Relaxed structures: Im-3m Fe(110) on I-42d CuInSe2(110)

8 cells of Fe(110) on 1 of CuInSe2(110), with [1-1-2] along [1-11]; the film is strained by +1.7% and +1.3% in the plane and −1.7% along its normal. The learned potential PET-MAD placed the film on the substrate, for up to three pairs of terminations. DFT then relaxed up to 6 Å on each side of the interface, with the rest of the substrate held and the rest of the film rigid, and the same atoms of each slab alone.

The interface (Cu11Fe48In11Se22), relaxed in r2SCAN+rVV10:
92
Lattice="7.1032 0 0 -2.3901 6.689 0 0 0 46.08" pbc="T T F"
Se 2.552 0.927 6.672
Se 4.715 4.078 6.839
In -1.908 6.515 7.543
Cu 2.667 3.074 7.56
Cu 3.309 0.126 8.781
Se 1.193 4.343 8.884
In 5.916 3.265 8.986
Se 5.732 0.689 9.116
Se 2.285 0.762 10.885
In 2.359 3.377 11.008
Cu 4.705 6.684 10.992
Se 4.801 4.273 11.142
Se 5.988 0.937 12.933
In 3.552 0 13.056
Cu -1.195 3.345 13.056
Se 1.099 4.08 13.18
Se 4.65 4.08 14.978
In 0 0 15.102
Cu 2.357 3.345 15.102
Se 2.436 0.937 15.225
Se 1.241 4.282 17.024
Cu 3.552 0 17.148
In -1.195 3.345 17.148
Se 5.845 0.735 17.271
Se 2.294 0.735 19.07
Cu 0 0 19.193
In 2.357 3.345 19.193
Se 4.793 4.282 19.317
Se 5.988 0.937 21.115
In 3.552 0 21.239
Cu -1.195 3.345 21.239
Se 1.099 4.08 21.363
Se 4.625 4.14 23.111
Cu 2.427 3.218 23.151
In -0.019 0.066 23.34
Se 2.487 0.865 23.485
Se 1.228 4.184 24.96
In 5.838 3.466 25.324
Cu 1.269 6.556 25.366
Se 5.869 0.841 25.557
In 1.821 3.156 27.275
Se 4.421 4.404 27.399
Cu 0.114 0.921 27.555
Se 0.319 6.215 27.627
Fe -1.123 4.053 29.37
Fe 3.542 5.824 29.398
Fe 3.614 0.771 29.469
Fe 5.918 1.597 29.52
Fe 3.56 3.241 29.474
Fe 1.235 4.883 29.48
Fe -1.213 6.617 29.51
Fe 1.16 2.386 29.582
Fe 4.743 4.916 31.429
Fe 0.02 0.732 31.488
Fe 2.392 1.57 31.499
Fe 4.736 2.414 31.478
Fe -0.015 3.256 31.481
Fe 2.375 4.082 31.471
Fe 0.013 5.753 31.458
Fe 2.382 6.585 31.469
Fe 3.556 5.748 33.449
Fe 3.576 0.73 33.465
Fe 5.929 1.573 33.465
Fe 1.188 2.407 33.462
Fe 3.557 3.243 33.46
Fe -1.188 4.083 33.454
Fe 1.188 4.914 33.455
Fe -1.182 6.585 33.458
Fe 0.014 0.732 35.44
Fe 2.379 1.568 35.44
Fe 4.744 2.404 35.44
Fe 0.006 3.24 35.44
Fe 2.371 4.076 35.44
Fe 4.736 4.912 35.44
Fe -0.003 5.748 35.44
Fe 2.362 6.584 35.44
Fe 3.566 0.732 37.425
Fe 5.931 1.568 37.425
Fe 1.192 2.404 37.425
Fe 3.557 3.24 37.425
Fe -1.181 4.076 37.425
Fe 1.184 4.912 37.425
Fe 3.549 5.748 37.425
Fe -1.189 6.584 37.425
Fe 0.014 0.732 39.41
Fe 2.379 1.568 39.41
Fe 4.744 2.404 39.41
Fe 0.006 3.24 39.41
Fe 2.371 4.076 39.41
Fe 4.736 4.912 39.41
Fe -0.003 5.748 39.41
Fe 2.362 6.584 39.41

The strained slab of Im-3m Fe(110) alone (Fe48), relaxed in r2SCAN+rVV10:
48
Lattice="7.1032 0 0 -2.3901 6.689 0 0 0 23.04" pbc="T T F"
Fe 3.574 0.713 6.571
Fe 5.939 1.549 6.571
Fe 1.2 2.385 6.571
Fe 3.565 3.221 6.571
Fe -1.173 4.057 6.571
Fe 1.192 4.894 6.571
Fe 3.557 5.73 6.571
Fe -1.181 6.566 6.571
Fe 0.022 0.713 8.531
Fe 2.387 1.549 8.531
Fe 4.752 2.385 8.531
Fe 0.014 3.221 8.531
Fe 2.379 4.058 8.531
Fe 4.744 4.894 8.531
Fe 0.005 5.73 8.531
Fe 2.37 6.566 8.531
Fe 3.574 0.713 10.527
Fe 5.939 1.549 10.527
Fe 1.2 2.385 10.527
Fe 3.565 3.221 10.527
Fe -1.173 4.058 10.527
Fe 1.192 4.894 10.527
Fe 3.557 5.73 10.527
Fe -1.181 6.566 10.527
Fe 0.022 0.713 12.513
Fe 2.387 1.549 12.513
Fe 4.752 2.385 12.513
Fe 0.014 3.221 12.513
Fe 2.379 4.058 12.513
Fe 4.743 4.894 12.513
Fe 0.005 5.73 12.513
Fe 2.37 6.566 12.513
Fe 3.574 0.713 14.498
Fe 5.939 1.549 14.498
Fe 1.2 2.385 14.498
Fe 3.565 3.221 14.498
Fe -1.173 4.058 14.498
Fe 1.192 4.894 14.498
Fe 3.557 5.73 14.498
Fe -1.181 6.566 14.498
Fe 0.022 0.713 16.483
Fe 2.387 1.549 16.483
Fe 4.752 2.385 16.483
Fe 0.014 3.221 16.483
Fe 2.379 4.058 16.483
Fe 4.743 4.894 16.483
Fe 0.005 5.73 16.483
Fe 2.37 6.566 16.483
